Relaxed crystal structures

HgSbAs (R3m), relaxed in r2SCAN+D4:
{"group": "R3m", "cell": {"a": 3.848, "c": 20.989}, "sites": [["Hg", "3a", 0, 0, 0], ["Sb", "3a", 0, 0, 0.4711], ["As", "3a", 0, 0, 0.2088]]}

SiSbH (P-3m1), relaxed in r2SCAN+D4:
{"group": "P-3m1", "cell": {"a": 3.988, "c": 10.04}, "sites": [["Sb", "2d", "1/3", "2/3", 0.183], ["Si", "2d", "2/3", "1/3", 0.2996], ["H", "2d", "2/3", "1/3", 0.448]]}

SbSeBr (P-3m1), relaxed in r2SCAN+D4:
{"group": "P-3m1", "cell": {"a": 4.032, "c": 12.9}, "sites": [["Se", "2d", "1/3", "2/3", 0.1155], ["Sb", "2c", 0, 0, 0.2339], ["Br", "2d", "2/3", "1/3", 0.3801]]}

GeSbBr (P-3m1), relaxed in r2SCAN+D4:
{"group": "P-3m1", "cell": {"a": 4.099, "c": 13.506}, "sites": [["Sb", "2d", "1/3", "2/3", 0.1323], ["Ge", "2d", "2/3", "1/3", 0.221], ["Br", "2d", "2/3", "1/3", 0.3918]]}

SbSI (P-3m1), relaxed in r2SCAN+D4:
{"group": "P-3m1", "cell": {"a": 4.046, "c": 13.195}, "sites": [["S", "2d", "1/3", "2/3", 0.1079], ["Sb", "2c", 0, 0, 0.207], ["I", "2d", "2/3", "1/3", 0.369]]}

SbSeBr (P321), relaxed in r2SCAN+D4:
{"group": "P321", "cell": {"a": 10.639, "c": 13.643}, "sites": [["Sb", "2c", 0, 0, 0.2379], ["Sb", "6g", 0.2866, 0.8572, 0.2374], ["Sb", "6g", 0.713, 0.1427, 0.2355], ["Se", "2d", "1/3", "2/3", 0.1243], ["Se", "6g", 0.1888, 0.2403, 0.1259], ["Se", "6g", 0.4747, 0.0964, 0.123], ["Br", "2d", "2/3", "1/3", 0.3753], ["Br", "6g", 0.8116, 0.7595, 0.374], ["Br", "6g", 0.5263, 0.903, 0.3767]]}

SbSeBr (P321), relaxed in r2SCAN+D4:
{"group": "P321", "cell": {"a": 14.498, "c": 13.644}, "sites": [["Sb", "2c", 0, 0, 0.2361], ["Sb", "6g", 0.2312, 0.9233, 0.2344], ["Sb", "6g", 0.461, 0.8463, 0.2371], ["Sb", "6g", 0.7693, 0.0767, 0.2399], ["Sb", "6g", 0.5385, 0.154, 0.2359], ["Se", "2d", "2/3", "1/3", 0.1224], ["Se", "6g", 0.1273, 0.1803, 0.1244], ["Se", "6g", 0.3582, 0.1012, 0.124], ["Se", "6g", 0.5897, 0.0268, 0.1267], ["Se", "6g", 0.2829, 0.7957, 0.1234], ["Br", "2d", "1/3", "2/3", 0.3771], ["Br", "6g", 0.8737, 0.8198, 0.3756], ["Br", "6g", 0.6425, 0.9007, 0.3763], ["Br", "6g", 0.4115, 0.9729, 0.3733], ["Br", "6g", 0.7174, 0.2034, 0.3765]]}

SbSeCl (P321), relaxed in r2SCAN+D4:
{"group": "P321", "cell": {"a": 10.744, "c": 12.83}, "sites": [["Sb", "2c", 0, 0, 0.2448], ["Sb", "6g", 0.273, 0.8458, 0.2594], ["Sb", "6g", 0.6998, 0.1431, 0.2345], ["Se", "2d", "1/3", "2/3", 0.1464], ["Se", "6g", 0.2103, 0.2728, 0.1276], ["Se", "6g", 0.4737, 0.1094, 0.1209], ["Cl", "2d", "2/3", "1/3", 0.3742], ["Cl", "6g", 0.8446, 0.7944, 0.3691], ["Cl", "6g", 0.5355, 0.8799, 0.3909]]}

SbSeCl (P-3), no spin, relaxed in r2SCAN+D4:
{"group": "P-3", "cell": {"a": 10.65, "c": 12.351}, "sites": [["Sb", "2c", 0, 0, 0.2485], ["Sb", "6g", 0.275, 0.8482, 0.2511], ["Sb", "6g", 0.7093, 0.144, 0.242], ["Se", "2d", "1/3", "2/3", 0.1294], ["Se", "6g", 0.2028, 0.2544, 0.1204], ["Se", "6g", 0.4784, 0.101, 0.1217], ["Cl", "2d", "2/3", "1/3", 0.382], ["Cl", "6g", 0.8274, 0.7881, 0.3805], ["Cl", "6g", 0.5284, 0.8935, 0.3868]]}

SbSeBr (P21/m), relaxed in r2SCAN+D4:
{"group": "P2_1/m", "cell": {"a": 7.205, "b": 4.054, "c": 6.393, "beta": 89.95}, "sites": [["Sb", "2e", 0.2265, 0.25, 0.003], ["Se", "2e", 0.9338, 0.25, 0.7541], ["Br", "2e", 0.6162, 0.25, 0.2853]]}

SbSeBr (P21/m), relaxed in r2SCAN+D4:
{"group": "P2_1/m", "cell": {"a": 9.999, "b": 4.055, "c": 13.68, "beta": 101.1}, "sites": [["Sb", "2e", 0.0797, 0.25, 0.2572], ["Sb", "2e", 0.3268, 0.25, 0.9787], ["Sb", "2e", 0.659, 0.25, 0.556], ["Se", "2e", 0.3491, 0.25, 0.3044], ["Se", "2e", 0.5445, 0.25, 0.8983], ["Se", "2e", 0.925, 0.25, 0.6007], ["Br", "2e", 0.3085, 0.25, 0.5926], ["Br", "2e", 0.754, 0.25, 0.1806], ["Br", "2e", 0.8976, 0.25, 0.8942]]}
